Relaxed structures: I-4 Zr3Te(101) on P21/c Ag2SiS3(10-1)

2 cells of Zr3Te(101) on 2 of Ag2SiS3(10-1), with [010] along [101]; the film is strained by +4.2% and +1.5% in the plane and −2.4% along its normal. The learned potential PET-MAD placed the film on the substrate, for up to three pairs of terminations. DFT then relaxed up to 6 Å on each side of the interface, with the rest of the substrate held and the rest of the film rigid, and the same atoms of each slab alone.

The interface (48 Ag, 72 S, 24 Si, 24 Te and 72 Zr atoms), relaxed in r2SCAN+rVV10:
240
Lattice="0 11.5389 0 -13.223 0 0 0 0 48" pbc="T T F"
S -9.025 0.822 6.8
S -2.413 0.822 6.8
S -8.346 8.892 6.845
S -1.735 8.892 6.845
Ag -10.561 9.858 6.921
Ag -3.95 9.858 6.921
S -12.396 11.297 7.484
S -5.785 11.297 7.484
Si -7.928 10.809 7.59
Si -1.317 10.809 7.59
Ag -9.874 1.84 8.866
Ag -3.263 1.84 8.866
Ag -9.425 8.373 9.165
Ag -2.814 8.373 9.165
Si -12.373 11.022 9.627
Si -5.762 11.022 9.627
S -7.881 10.746 9.822
S -1.269 10.746 9.822
Ag -12.318 3.632 9.941
Ag -5.706 3.632 9.941
S -8.227 3.421 10.008
S -1.615 3.421 10.008
S -7.744 6.8 10.185
S -1.133 6.8 10.185
S -11.374 9.319 10.379
S -4.763 9.319 10.379
S -11.667 1.223 10.605
S -5.055 1.223 10.605
S -10.977 5.504 10.823
S -4.366 5.504 10.823
Si -8.809 5.214 10.943
Si -2.197 5.214 10.943
Ag -9.381 0.478 11.363
Ag -2.77 0.478 11.363
Ag -13.037 8.002 11.955
Ag -6.426 8.002 11.955
Ag -7.013 2.492 12.156
Ag -0.401 2.492 12.156
Ag -10.649 9.777 12.796
Ag -4.037 9.777 12.796
Si -10.943 5.275 13.012
Si -4.332 5.275 13.012
S -8.787 4.983 13.134
S -2.176 4.983 13.134
S -8.241 9.268 13.349
S -1.629 9.268 13.349
S -8.623 1.23 13.569
S -2.011 1.23 13.569
S -11.929 3.565 13.7
S -5.317 3.565 13.7
S -11.547 7.066 13.92
S -4.935 7.066 13.92
S -12.093 11.351 14.135
S -5.482 11.351 14.135
Si -7.638 11.059 14.257
Si -1.026 11.059 14.257
Ag -7.343 6.557 14.473
Ag -0.731 6.557 14.473
Ag -10.14 2.45 15.233
Ag -3.529 2.45 15.233
Ag -9.694 8.254 15.327
Ag -3.083 8.254 15.327
Ag -12.492 4.146 16.087
Ag -5.88 4.146 16.087
Si -12.197 11.183 16.303
Si -5.585 11.183 16.303
S -7.742 10.891 16.425
S -1.13 10.891 16.425
S -8.288 3.637 16.64
S -1.676 3.637 16.64
S -7.906 7.139 16.86
S -1.294 7.139 16.86
S -11.212 9.474 16.991
S -4.6 9.474 16.991
S -11.594 1.436 17.211
S -4.982 1.436 17.211
S -11.047 5.721 17.426
S -4.436 5.721 17.426
Si -8.891 5.429 17.548
Si -2.28 5.429 17.548
Ag -9.186 0.927 17.764
Ag -2.574 0.927 17.764
Ag -13 8.358 18.523
Ag -6.388 8.358 18.523
Ag -6.835 2.624 18.618
Ag -0.223 2.624 18.618
Ag -10.649 10.055 19.378
Ag -4.037 10.055 19.378
Si -10.943 5.553 19.594
Si -4.332 5.553 19.594
S -8.787 5.261 19.716
S -2.176 5.261 19.716
S -8.241 9.546 19.931
S -1.629 9.546 19.931
S -8.623 1.508 20.151
S -2.011 1.508 20.151
S -11.929 3.843 20.282
S -5.317 3.843 20.282
S -11.547 7.345 20.502
S -4.935 7.345 20.502
S -12.093 0.091 20.716
S -5.482 0.091 20.716
Si -7.638 11.338 20.839
Si -1.026 11.338 20.839
Ag -7.343 6.836 21.055
Ag -0.731 6.836 21.055
Ag -10.026 2.876 21.732
Ag -3.712 2.558 21.829
Ag -9.806 8.619 21.848
Ag -3.31 8.676 21.958
S -1.648 4.187 22.413
Ag -5.958 4.296 22.674
Ag -12.375 4.194 22.785
Si -12.126 11.465 22.882
Si -5.654 0.022 22.974
S -7.787 11.187 23.016
S -1.073 11.155 23.023
S -8.337 4.042 23.263
S -1.545 7.585 23.417
S -8.141 7.543 23.477
Ag -1.569 1.986 23.575
Ag -5.659 7.716 23.722
Ag -12.353 7.956 23.738
S -10.964 9.963 23.695
S -11.53 1.769 23.764
Si -2.241 5.634 23.785
S -5.137 1.814 23.875
S -4.612 9.986 23.995
S -4.322 5.581 24.107
Ag -8.812 1.689 24.241
S -11.18 5.81 24.218
Si -9.053 5.784 24.19
S -1.234 4.899 25.625
Si -2.316 2.763 25.769
Ag -11.138 1.015 26.173
S -8.598 5.668 26.349
Ag -4.54 6.912 26.261
S -1.049 0.934 26.488
Ag -5.156 1.085 26.566
Ag -12.318 6.62 26.585
Zr -5.502 9.625 26.652
S -8.378 1.868 26.759
S -1.897 7.903 26.85
Zr -12.883 3.177 26.982
Si -10.601 4.8 27.121
Te -11.166 9.902 27.353
Te -4.612 4.252 27.505
S -7.58 8.64 27.496
Zr -8.034 11.176 27.904
Zr -1.639 5.519 28.08
Zr -9.72 7.445 28.056
Zr -2.632 2.014 28.255
Zr -6.557 6.392 28.39
Zr -10.201 2.404 28.542
Zr -12.939 0.445 28.576
Zr -6.831 2.734 28.651
Zr -3.618 8.259 28.652
Zr -0.253 8.549 28.688
Te -2.23 10.699 29.328
Zr -5.111 11.419 29.293
Zr -11.778 5.597 29.389
Te -8.788 4.815 29.469
Zr -0.292 3.278 30.002
Zr -6.832 9.086 29.963
Zr -10.346 10.007 30.246
Zr -3.771 4.272 30.301
Zr -8.169 0.799 30.722
Zr -1.661 6.647 30.831
Te -11.332 1.16 30.901
Te -4.867 6.939 30.881
Te -5.551 2.084 31.221
Te -12.182 7.859 31.233
Zr -9.249 7.021 31.308
Zr -2.617 1.246 31.351
Zr -6.765 4.765 31.547
Zr -0.165 10.525 31.501
Zr -9.989 3.557 31.883
Zr -3.363 9.341 31.855
Te -8.336 9.865 32.34
Te -1.737 4.115 32.366
Zr -12.151 5.439 32.907
Zr -5.539 11.209 32.907
Zr -13.083 2.022 33.171
Zr -6.471 7.791 33.171
Zr -10.25 0.379 33.481
Zr -7.561 2.426 33.525
Zr -3.638 6.149 33.481
Zr -0.95 8.195 33.525
Zr -4.145 2.911 33.621
Zr -10.756 8.681 33.621
Zr -9.09 5.686 34.083
Zr -2.479 11.456 34.083
Te -6.222 4.938 34.353
Te -12.834 10.708 34.353
Zr -10.811 3.316 34.929
Zr -4.199 9.085 34.929
Zr -1.163 4.238 35.195
Zr -7.774 10.007 35.195
Zr -5.611 0.857 35.714
Zr -12.223 6.626 35.714
Te -8.72 1.189 35.856
Te -2.108 6.959 35.856
Te -2.963 2.059 36.172
Te -9.575 7.828 36.172
Zr -0.013 1.277 36.31
Zr -6.625 7.047 36.31
Zr -4.133 4.794 36.438
Zr -10.744 10.563 36.438
Zr -7.311 3.553 36.853
Zr -0.7 9.322 36.853
Te -12.365 4.09 37.24
Te -5.753 9.859 37.24
Zr -9.508 5.446 37.817
Zr -2.897 11.215 37.817
Zr -10.435 2.053 38.051
Zr -3.823 7.822 38.051
Zr -7.582 0.414 38.474
Zr -4.888 2.385 38.514
Zr -0.971 6.183 38.474
Zr -11.5 8.155 38.514
Zr -1.548 2.91 38.63
Zr -8.159 8.679 38.63
Zr -13.113 0.031 38.99
Zr -6.501 5.8 38.99
Te -3.649 4.958 39.322
Te -10.26 10.727 39.322
Zr -8.345 3.362 39.841
Zr -1.734 9.131 39.841
Zr -11.661 4.351 39.99
Zr -5.049 10.12 39.99
Zr -2.814 0.831 40.561
Zr -9.425 6.601 40.561
Zr -10.478 1.514 40.928
Zr -3.867 7.283 40.928
Te -5.952 1.275 40.999
Te -12.564 7.045 40.999
Zr -1.408 5.015 41.137
Zr -8.02 10.784 41.137
Te -0.232 2.213 41.31
Te -6.843 7.983 41.31

The strained slab of I-4 Zr3Te(101) alone (24 Te and 72 Zr atoms), relaxed in r2SCAN+rVV10:
96
Lattice="0 11.5389 0 -13.223 0 0 0 0 28" pbc="T T F"
Zr -12.937 3.376 7.018
Te -4.567 4.21 7.001
Zr -6.325 9.146 7.018
Te -11.178 9.98 7.001
Zr -2.433 2.295 7.913
Zr -1.672 5.412 7.879
Zr -9.045 8.065 7.913
Zr -8.283 11.181 7.879
Zr -12.874 0.561 8.224
Zr -6.262 6.33 8.224
Zr -10.47 2.648 8.421
Zr -3.858 8.418 8.422
Zr -6.851 2.884 8.453
Zr -0.24 8.653 8.453
Te -8.911 5.104 8.688
Te -2.3 10.873 8.688
Zr -11.872 5.679 9.046
Zr -5.261 11.449 9.046
Zr -0.302 3.353 9.859
Zr -3.836 4.25 9.885
Zr -6.914 9.123 9.859
Zr -10.448 10.019 9.885
Zr -8.318 0.939 10.456
Zr -1.706 6.709 10.456
Te -11.48 1.202 10.665
Te -4.868 6.972 10.665
Zr -2.744 1.296 10.989
Te -5.67 2.138 10.967
Zr -9.356 7.066 10.989
Te -12.282 7.907 10.967
Zr -6.969 4.817 11.08
Zr -0.358 10.586 11.08
Zr -10.062 3.692 11.479
Zr -3.45 9.462 11.479
Te -1.876 4.203 12.082
Te -8.488 9.972 12.082
Zr -12.262 5.5 12.607
Zr -5.65 11.27 12.607
Zr -13.194 2.083 12.871
Zr -6.582 7.852 12.871
Zr -10.361 0.441 13.182
Zr -7.672 2.487 13.226
Zr -3.749 6.21 13.182
Zr -1.061 8.256 13.226
Zr -4.255 2.972 13.322
Zr -10.867 8.742 13.322
Zr -9.201 5.747 13.783
Zr -2.59 11.517 13.783
Te -6.333 5 14.054
Te -12.945 10.769 14.054
Zr -10.922 3.377 14.63
Zr -4.31 9.147 14.63
Zr -1.274 4.299 14.895
Zr -7.885 10.069 14.895
Zr -5.722 0.918 15.414
Zr -12.334 6.687 15.414
Te -8.831 1.25 15.556
Te -2.219 7.02 15.556
Te -3.074 2.12 15.872
Te -9.686 7.889 15.872
Zr -0.124 1.338 16.011
Zr -6.736 7.108 16.011
Zr -4.244 4.855 16.138
Zr -10.855 10.624 16.138
Zr -7.422 3.614 16.554
Zr -0.81 9.383 16.554
Te -12.476 4.151 16.941
Te -5.864 9.92 16.941
Zr -9.619 5.507 17.517
Zr -3.008 11.276 17.517
Zr -10.546 2.114 17.752
Zr -3.934 7.884 17.752
Zr -7.693 0.475 18.175
Zr -4.999 2.446 18.214
Zr -1.082 6.244 18.175
Zr -11.611 8.216 18.214
Zr -1.658 2.971 18.331
Zr -8.27 8.741 18.331
Zr -0.001 0.092 18.691
Zr -6.612 5.862 18.691
Te -3.76 5.019 19.022
Te -10.371 10.789 19.022
Zr -8.456 3.423 19.542
Zr -1.844 9.192 19.542
Zr -11.771 4.412 19.691
Zr -5.16 10.181 19.691
Zr -2.925 0.893 20.262
Zr -9.536 6.662 20.262
Zr -10.589 1.575 20.629
Zr -3.977 7.345 20.629
Te -6.063 1.337 20.699
Te -12.675 7.106 20.699
Zr -1.519 5.076 20.837
Zr -8.13 10.845 20.837
Te -0.343 2.274 21.011
Te -6.954 8.044 21.011

The interface (48 Ag, 72 S, 24 Si, 24 Te and 72 Zr atoms), relaxed in r2SCAN+rVV10:
240
Lattice="0 11.5389 0 -13.223 0 0 0 0 50.4" pbc="T T F"
S -9.025 0.822 7.646
S -2.413 0.822 7.646
S -8.346 8.892 7.69
S -1.735 8.892 7.69
Ag -10.561 9.858 7.766
Ag -3.95 9.858 7.766
S -12.396 11.297 8.329
S -5.785 11.297 8.329
Si -7.928 10.809 8.435
Si -1.317 10.809 8.435
Ag -9.874 1.84 9.712
Ag -3.263 1.84 9.712
Ag -9.425 8.373 10.011
Ag -2.814 8.373 10.011
Si -12.373 11.022 10.472
Si -5.762 11.022 10.472
S -7.881 10.746 10.667
S -1.269 10.746 10.667
Ag -12.318 3.632 10.786
Ag -5.706 3.632 10.786
S -8.227 3.421 10.853
S -1.615 3.421 10.853
S -7.744 6.8 11.03
S -1.133 6.8 11.03
S -11.374 9.319 11.224
S -4.763 9.319 11.224
S -11.667 1.223 11.451
S -5.055 1.223 11.451
S -10.977 5.504 11.668
S -4.366 5.504 11.668
Si -8.809 5.214 11.788
Si -2.197 5.214 11.788
Ag -9.381 0.478 12.209
Ag -2.77 0.478 12.209
Ag -13.037 8.002 12.8
Ag -6.426 8.002 12.8
Ag -7.013 2.492 13.001
Ag -0.401 2.492 13.001
Ag -10.649 9.777 13.641
Ag -4.037 9.777 13.641
Si -10.943 5.275 13.857
Si -4.332 5.275 13.857
S -8.787 4.983 13.979
S -2.176 4.983 13.979
S -8.241 9.268 14.194
S -1.629 9.268 14.194
S -8.623 1.23 14.415
S -2.011 1.23 14.415
S -11.929 3.565 14.545
S -5.317 3.565 14.545
S -11.547 7.066 14.765
S -4.935 7.066 14.765
S -12.093 11.351 14.98
S -5.482 11.351 14.98
Si -7.638 11.059 15.102
Si -1.026 11.059 15.102
Ag -7.343 6.557 15.318
Ag -0.731 6.557 15.318
Ag -10.14 2.45 16.078
Ag -3.529 2.45 16.078
Ag -9.694 8.254 16.172
Ag -3.083 8.254 16.172
Ag -12.492 4.146 16.932
Ag -5.88 4.146 16.932
Si -12.197 11.183 17.148
Si -5.585 11.183 17.148
S -7.742 10.891 17.27
S -1.13 10.891 17.27
S -8.288 3.637 17.485
S -1.676 3.637 17.485
S -7.906 7.139 17.705
S -1.294 7.139 17.705
S -11.212 9.474 17.836
S -4.6 9.474 17.836
S -11.594 1.436 18.056
S -4.982 1.436 18.056
S -11.047 5.721 18.271
S -4.436 5.721 18.271
Si -8.891 5.429 18.393
Si -2.28 5.429 18.393
Ag -9.186 0.927 18.609
Ag -2.574 0.927 18.609
Ag -13 8.358 19.369
Ag -6.388 8.358 19.369
Ag -6.835 2.624 19.463
Ag -0.223 2.624 19.463
Ag -10.649 10.055 20.223
Ag -4.037 10.055 20.223
Si -10.943 5.553 20.439
Si -4.332 5.553 20.439
S -8.787 5.261 20.561
S -2.176 5.261 20.561
S -8.241 9.546 20.776
S -1.629 9.546 20.776
S -8.623 1.508 20.996
S -2.011 1.508 20.996
S -11.929 3.843 21.127
S -5.317 3.843 21.127
S -11.547 7.345 21.347
S -4.935 7.345 21.347
S -12.093 0.091 21.562
S -5.482 0.091 21.562
Si -7.638 11.338 21.684
Si -1.026 11.338 21.684
Ag -7.343 6.836 21.9
Ag -0.731 6.836 21.9
Ag -10.201 2.726 22.563
Ag -3.562 2.681 22.732
Ag -9.751 8.657 22.803
Ag -3.261 8.8 22.752
Ag -5.769 4.547 23.51
Ag -12.286 4.66 23.532
S -1.542 4.061 23.628
Si -12.214 11.374 23.731
S -8.252 3.734 23.85
Si -5.634 11.445 23.789
S -7.789 11.257 23.875
S -1.14 11.26 23.859
S -1.436 7.691 24.129
Ag -5.584 7.435 24.223
S -8.103 7.24 24.265
Ag -12.108 7.539 24.423
S -11.623 1.734 24.53
S -11.104 9.862 24.619
S -4.832 1.629 24.676
Si -2.008 5.771 24.744
S -4.657 9.784 24.667
Si -8.785 5.384 25.035
Ag -9.069 1.711 25.371
S -4.086 5.676 25.372
Ag -0.972 2.359 25.485
S -10.892 5.492 25.481
Ag -6.356 3.097 25.911
S -1.006 5.622 26.628
S -7.779 4.926 26.914
Ag -5.641 8.343 26.89
Ag -11.97 1.491 26.98
S -2.821 2.235 27.143
S -9.439 8.17 27.074
Si -3.014 5.709 27.477
Si -10.683 6.394 27.711
S -3.143 7.894 27.984
S -9.418 1.885 28.066
Ag -12.879 7.435 28.42
Zr -1.149 1.281 28.601
Zr -7.825 6.976 28.592
Zr -3.336 3.699 29.134
Zr -10.002 9.479 29.149
Te -6.908 9.846 29.056
Te -0.192 3.908 29.262
Zr -9.1 4.193 29.334
Te -12.615 10.619 29.338
Te -5.936 4.865 29.5
Zr -2.146 9.576 29.609
Zr -11.386 1.807 29.805
Zr -4.949 7.65 29.821
Zr -8.306 0.658 30.132
Zr -1.711 6.308 30.229
Te -3.324 1.01 30.519
Te -9.949 6.963 30.622
Zr -12.781 8.293 31.209
Zr -6.106 2.534 31.252
Zr -11.726 4.793 31.428
Zr -5.162 10.53 31.368
Zr -7.937 8.939 31.687
Zr -1.41 3.06 31.753
Zr -4.026 5.218 31.808
Zr -7.565 5.681 31.799
Zr -10.601 10.979 31.765
Zr -0.817 11.403 31.851
Zr -9.15 2.754 32.301
Zr -2.583 8.441 32.367
Te -12.006 1.943 32.622
Te -5.44 7.698 32.636
Zr -7.422 0.327 33.163
Zr -0.821 6.053 33.209
Zr -3.913 1.247 33.431
Zr -10.524 7.03 33.488
Zr -6.048 3.641 33.973
Zr -12.659 9.41 33.973
Te -2.939 3.974 34.115
Te -9.551 9.743 34.115
Te -8.696 4.843 34.431
Te -2.084 10.612 34.431
Zr -11.646 4.061 34.57
Zr -5.034 9.831 34.57
Zr -0.922 1.803 34.7
Zr -7.533 7.573 34.7
Zr -10.934 0.591 35.084
Zr -4.323 6.36 35.084
Te -5.939 1.137 35.542
Te -12.551 6.906 35.542
Zr -8.739 2.454 36.106
Zr -2.128 8.223 36.106
Zr -1.196 4.806 36.37
Zr -7.807 10.575 36.37
Zr -4.029 3.164 36.681
Zr -6.717 5.21 36.725
Zr -10.64 8.933 36.681
Zr -0.106 10.979 36.725
Zr -10.134 5.695 36.821
Zr -3.522 11.465 36.821
Zr -11.8 2.701 37.282
Zr -5.188 8.47 37.282
Te -1.445 1.953 37.553
Te -8.056 7.723 37.553
Zr -10.042 0.349 38.17
Zr -3.431 6.118 38.17
Zr -6.615 1.161 38.462
Zr -0.003 6.93 38.462
Zr -8.688 3.54 38.911
Zr -2.076 9.309 38.911
Te -5.557 3.913 38.982
Te -12.169 9.682 38.982
Te -11.269 4.84 39.369
Te -4.658 10.61 39.369
Zr -1.026 4.063 39.55
Zr -7.638 9.833 39.55
Zr -3.536 1.848 39.735
Zr -10.148 7.618 39.735
Zr -0.317 0.543 39.844
Zr -6.929 6.313 39.844
Te -8.608 1.091 40.742
Te -1.996 6.861 40.742
Zr -11.421 2.407 40.974
Zr -4.81 8.177 40.974
Zr -4.024 4.815 41.304
Zr -10.636 10.584 41.304
Zr -6.711 3.218 41.472
Zr -0.1 8.987 41.472
Zr -9.187 5.372 41.662
Zr -12.663 5.669 41.663
Zr -2.576 11.141 41.662
Zr -6.051 11.438 41.663
Zr -1.287 2.522 41.985
Zr -7.898 8.292 41.985
Te -4.246 2.024 42.678
Te -10.857 7.794 42.678
Zr -12.913 0.22 42.764
Zr -6.301 5.989 42.764

The strained slab of I-4 Zr3Te(101) alone (24 Te and 72 Zr atoms), relaxed in r2SCAN+rVV10:
96
Lattice="0 11.5389 0 -13.223 0 0 0 0 26.88" pbc="T T F"
Zr -1.241 1.284 6.553
Te -0.255 3.994 6.638
Zr -7.852 7.053 6.553
Te -6.866 9.764 6.638
Te -6.033 4.852 6.866
Te -12.645 10.622 6.866
Zr -3.288 3.753 6.972
Zr -9.899 9.522 6.972
Zr -8.92 3.98 7.397
Zr -2.308 9.75 7.397
Zr -11.472 1.859 7.486
Zr -4.861 7.628 7.486
Zr -8.24 0.619 7.92
Te -3.676 1.044 7.906
Zr -1.629 6.389 7.92
Te -10.288 6.813 7.906
Zr -6.207 2.579 8.842
Zr -12.819 8.349 8.842
Zr -11.83 4.734 9.052
Zr -5.218 10.503 9.052
Zr -1.431 3.119 9.282
Zr -8.042 8.889 9.282
Zr -4.039 5.217 9.353
Zr -7.519 5.695 9.39
Zr -10.65 10.987 9.353
Zr -0.908 11.464 9.39
Zr -9.232 2.725 10.008
Zr -2.62 8.494 10.008
Te -12.073 1.933 10.261
Te -5.461 7.702 10.261
Zr -7.465 0.316 10.832
Zr -0.853 6.085 10.832
Zr -3.949 1.289 10.995
Zr -10.56 7.058 10.995
Zr -6.078 3.678 11.583
Zr -12.689 9.448 11.583
Te -2.97 4.011 11.725
Te -9.581 9.78 11.725
Te -8.726 4.88 12.041
Te -2.114 10.65 12.041
Zr -11.676 4.099 12.18
Zr -5.064 9.868 12.18
Zr -0.952 1.841 12.31
Zr -7.564 7.61 12.31
Zr -10.964 0.628 12.694
Zr -4.353 6.397 12.694
Te -5.97 1.174 13.152
Te -12.581 6.944 13.152
Zr -8.77 2.491 13.716
Zr -2.158 8.261 13.716
Zr -1.226 4.843 13.98
Zr -7.837 10.613 13.98
Zr -4.059 3.201 14.29
Zr -6.747 5.247 14.334
Zr -10.671 8.97 14.29
Zr -0.136 11.017 14.334
Zr -10.164 5.733 14.43
Zr -3.553 11.502 14.43
Zr -11.83 2.738 14.892
Zr -5.218 8.508 14.892
Te -1.475 1.99 15.162
Te -8.086 7.76 15.162
Zr -10.072 0.386 15.779
Zr -3.461 6.156 15.779
Zr -6.645 1.198 16.072
Zr -0.034 6.967 16.072
Zr -8.718 3.577 16.521
Zr -2.106 9.347 16.521
Te -5.588 3.95 16.591
Te -12.199 9.72 16.591
Te -11.299 4.878 16.979
Te -4.688 10.647 16.979
Zr -1.056 4.101 17.159
Zr -7.668 9.87 17.159
Zr -3.567 1.886 17.344
Zr -10.178 7.655 17.344
Zr -0.347 0.581 17.454
Zr -6.959 6.35 17.454
Te -8.638 1.129 18.352
Te -2.026 6.898 18.352
Zr -11.452 2.445 18.584
Zr -4.84 8.214 18.584
Zr -4.055 4.852 18.914
Zr -10.666 10.621 18.914
Zr -6.742 3.255 19.082
Zr -0.13 9.025 19.082
Zr -9.217 5.409 19.272
Zr -12.693 5.706 19.273
Zr -2.606 11.179 19.272
Zr -6.082 11.476 19.273
Zr -1.317 2.559 19.594
Zr -7.928 8.329 19.594
Te -4.276 2.062 20.288
Te -10.887 7.831 20.288
Zr -12.943 0.258 20.373
Zr -6.332 6.027 20.373

The interface (48 Ag, 72 S, 24 Si, 24 Te and 72 Zr atoms), relaxed in r2SCAN+rVV10:
240
Lattice="0 11.5389 0 -13.223 0 0 0 0 50.4" pbc="T T F"
S -9.025 0.822 7.409
S -2.413 0.822 7.409
S -8.346 8.892 7.453
S -1.735 8.892 7.453
Ag -10.561 9.858 7.53
Ag -3.95 9.858 7.53
S -12.396 11.297 8.092
S -5.785 11.297 8.092
Si -7.928 10.809 8.199
Si -1.317 10.809 8.199
Ag -9.874 1.84 9.475
Ag -3.263 1.84 9.475
Ag -9.425 8.373 9.774
Ag -2.814 8.373 9.774
Si -12.373 11.022 10.236
Si -5.762 11.022 10.236
S -7.881 10.746 10.431
S -1.269 10.746 10.431
Ag -12.318 3.632 10.55
Ag -5.706 3.632 10.55
S -8.227 3.421 10.617
S -1.615 3.421 10.617
S -7.744 6.8 10.793
S -1.133 6.8 10.793
S -11.374 9.319 10.988
S -4.763 9.319 10.988
S -11.667 1.223 11.214
S -5.055 1.223 11.214
S -10.977 5.504 11.432
S -4.366 5.504 11.432
Si -8.809 5.214 11.551
Si -2.197 5.214 11.551
Ag -9.381 0.478 11.972
Ag -2.77 0.478 11.972
Ag -13.037 8.002 12.564
Ag -6.426 8.002 12.564
Ag -7.013 2.492 12.764
Ag -0.401 2.492 12.764
Ag -10.649 9.777 13.405
Ag -4.037 9.777 13.405
Si -10.943 5.275 13.621
Si -4.332 5.275 13.621
S -8.787 4.983 13.743
S -2.176 4.983 13.743
S -8.241 9.268 13.958
S -1.629 9.268 13.958
S -8.623 1.23 14.178
S -2.011 1.23 14.178
S -11.929 3.565 14.309
S -5.317 3.565 14.309
S -11.547 7.066 14.529
S -4.935 7.066 14.529
S -12.093 11.351 14.744
S -5.482 11.351 14.744
Si -7.638 11.059 14.866
Si -1.026 11.059 14.866
Ag -7.343 6.557 15.082
Ag -0.731 6.557 15.082
Ag -10.14 2.45 15.841
Ag -3.529 2.45 15.841
Ag -9.694 8.254 15.936
Ag -3.083 8.254 15.936
Ag -12.492 4.146 16.696
Ag -5.88 4.146 16.696
Si -12.197 11.183 16.911
Si -5.585 11.183 16.911
S -7.742 10.891 17.034
S -1.13 10.891 17.034
S -8.288 3.637 17.249
S -1.676 3.637 17.249
S -7.906 7.139 17.469
S -1.294 7.139 17.469
S -11.212 9.474 17.599
S -4.6 9.474 17.599
S -11.594 1.436 17.819
S -4.982 1.436 17.819
S -11.047 5.721 18.034
S -4.436 5.721 18.034
Si -8.891 5.429 18.157
Si -2.28 5.429 18.157
Ag -9.186 0.927 18.372
Ag -2.574 0.927 18.372
Ag -13 8.358 19.132
Ag -6.388 8.358 19.132
Ag -6.835 2.624 19.227
Ag -0.223 2.624 19.227
Ag -10.649 10.055 19.986
Ag -4.037 10.055 19.986
Si -10.943 5.553 20.202
Si -4.332 5.553 20.202
S -8.787 5.261 20.324
S -2.176 5.261 20.324
S -8.241 9.546 20.539
S -1.629 9.546 20.539
S -8.623 1.508 20.759
S -2.011 1.508 20.759
S -11.929 3.843 20.89
S -5.317 3.843 20.89
S -11.547 7.345 21.11
S -4.935 7.345 21.11
S -12.093 0.091 21.325
S -5.482 0.091 21.325
Si -7.638 11.338 21.447
Si -1.026 11.338 21.447
Ag -7.343 6.836 21.663
Ag -0.731 6.836 21.663
Ag -10.331 2.54 22.269
Ag -3.837 2.476 22.321
Ag -9.679 8.475 22.498
Ag -3.08 8.638 22.458
Ag -5.912 4.761 23.145
S -1.938 4.078 23.303
Ag -12.761 3.577 23.436
Si -5.489 11.295 23.509
Si -12.104 11.389 23.522
S -8.307 3.86 23.62
S -7.675 11.123 23.636
S -1.061 11.124 23.643
S -1.404 7.468 24.038
Ag -6.28 7.849 24.224
S -4.574 9.582 24.243
Ag -1.982 1.795 24.34
S -10.937 9.855 24.254
S -4.705 1.423 24.493
Ag -9.075 1.451 24.53
S -11.578 1.628 24.533
S -11.429 5.451 24.547
S -8.563 7.271 24.512
Si -2.292 5.671 24.602
Si -9.303 5.312 24.811
S -4.465 5.961 24.8
Ag -12.407 8.054 25.003
Ag -6.633 2.964 25.2
S -1.948 5.086 26.648
Si -11.552 5.071 26.801
Si -4.086 5.242 26.831
S -9.319 4.694 26.86
S -5.138 3.485 27.134
S -11.989 7.148 27.348
Ag -7.643 6.586 27.456
S -10.756 0.733 28.397
Ag -12.638 3.573 28.425
S -4.419 6.664 28.418
Ag -0.819 6.201 28.911
Te -2.001 2.591 29.286
Te -8.437 8.631 29.299
Zr -4.936 2.608 29.531
Zr -11.451 8.351 29.537
Te -0.871 9.753 29.607
Te -7.491 3.952 29.747
Zr -10.227 2.791 29.799
Zr -3.639 8.578 29.909
Zr -12.714 0.845 29.978
Zr -6.3 6.628 30.096
Zr -3.176 5.266 30.462
Zr -9.741 11.087 30.471
Te -4.691 11.449 30.634
Te -11.145 5.723 30.732
Zr -0.148 3.868 31.362
Zr -7.61 1.491 31.537
Zr -1.055 7.302 31.52
Zr -6.644 9.491 31.592
Zr -2.938 2.095 31.996
Zr -9.489 7.884 31.994
Zr -12.136 9.972 32.026
Zr -5.524 4.176 32.058
Zr -8.923 4.573 32.216
Zr -2.33 10.37 32.205
Zr -10.662 1.65 32.579
Zr -4.079 7.391 32.605
Te -0.32 0.96 32.796
Te -6.947 6.686 32.877
Zr -2.309 4.994 33.402
Zr -8.941 10.766 33.425
Zr -5.432 0.227 33.606
Zr -12.068 5.973 33.596
Zr -7.58 2.593 34.256
Zr -0.971 8.367 34.26
Te -4.459 2.913 34.38
Te -11.078 8.672 34.356
Te -10.242 3.799 34.667
Te -3.631 9.569 34.667
Zr -13.192 3.018 34.806
Zr -6.581 8.787 34.806
Zr -2.468 0.76 34.936
Zr -9.08 6.529 34.936
Zr -5.87 5.316 35.32
Zr -12.481 11.086 35.32
Te -7.486 0.093 35.778
Te -0.875 5.863 35.778
Zr -10.286 1.41 36.342
Zr -3.675 7.18 36.342
Zr -2.742 3.762 36.606
Zr -9.354 9.532 36.606
Zr -5.575 2.12 36.916
Zr -12.187 7.89 36.916
Zr -8.264 4.166 36.96
Zr -1.652 9.936 36.96
Zr -11.681 4.652 37.056
Zr -5.069 10.421 37.056
Zr -0.123 1.657 37.517
Zr -6.735 7.427 37.517
Te -2.991 0.909 37.788
Te -9.603 6.679 37.788
Zr -5.018 5.049 38.373
Zr -11.629 10.818 38.373
Zr -8.12 0.168 38.652
Zr -1.509 5.937 38.652
Zr -10.272 2.478 39.192
Te -7.11 2.88 39.25
Zr -3.66 8.248 39.192
Te -0.498 8.649 39.25
Te -12.838 3.855 39.603
Te -6.226 9.625 39.603
Zr -2.588 3.03 39.794
Zr -9.199 8.799 39.794
Zr -5.073 0.843 39.966
Zr -11.685 6.612 39.966
Zr -8.509 5.265 40.109
Zr -1.897 11.034 40.109
Te -3.484 5.758 40.807
Te -10.095 11.528 40.807
Zr -13.009 1.352 41.07
Zr -6.398 7.122 41.07
Zr -5.534 3.811 41.577
Zr -12.145 9.58 41.577
Zr -8.242 2.163 41.798
Zr -1.63 7.932 41.798
Zr -10.781 4.257 41.902
Zr -1.004 4.656 41.949
Zr -4.17 10.026 41.902
Zr -7.615 10.425 41.949
Zr -2.816 1.5 42.243
Zr -9.428 7.269 42.243
Te -5.73 0.967 42.921
Te -12.341 6.737 42.921
Zr -7.771 5.031 43.039
Zr -1.16 10.8 43.039
Zr -10.977 1.459 43.057
Zr -4.365 7.229 43.057
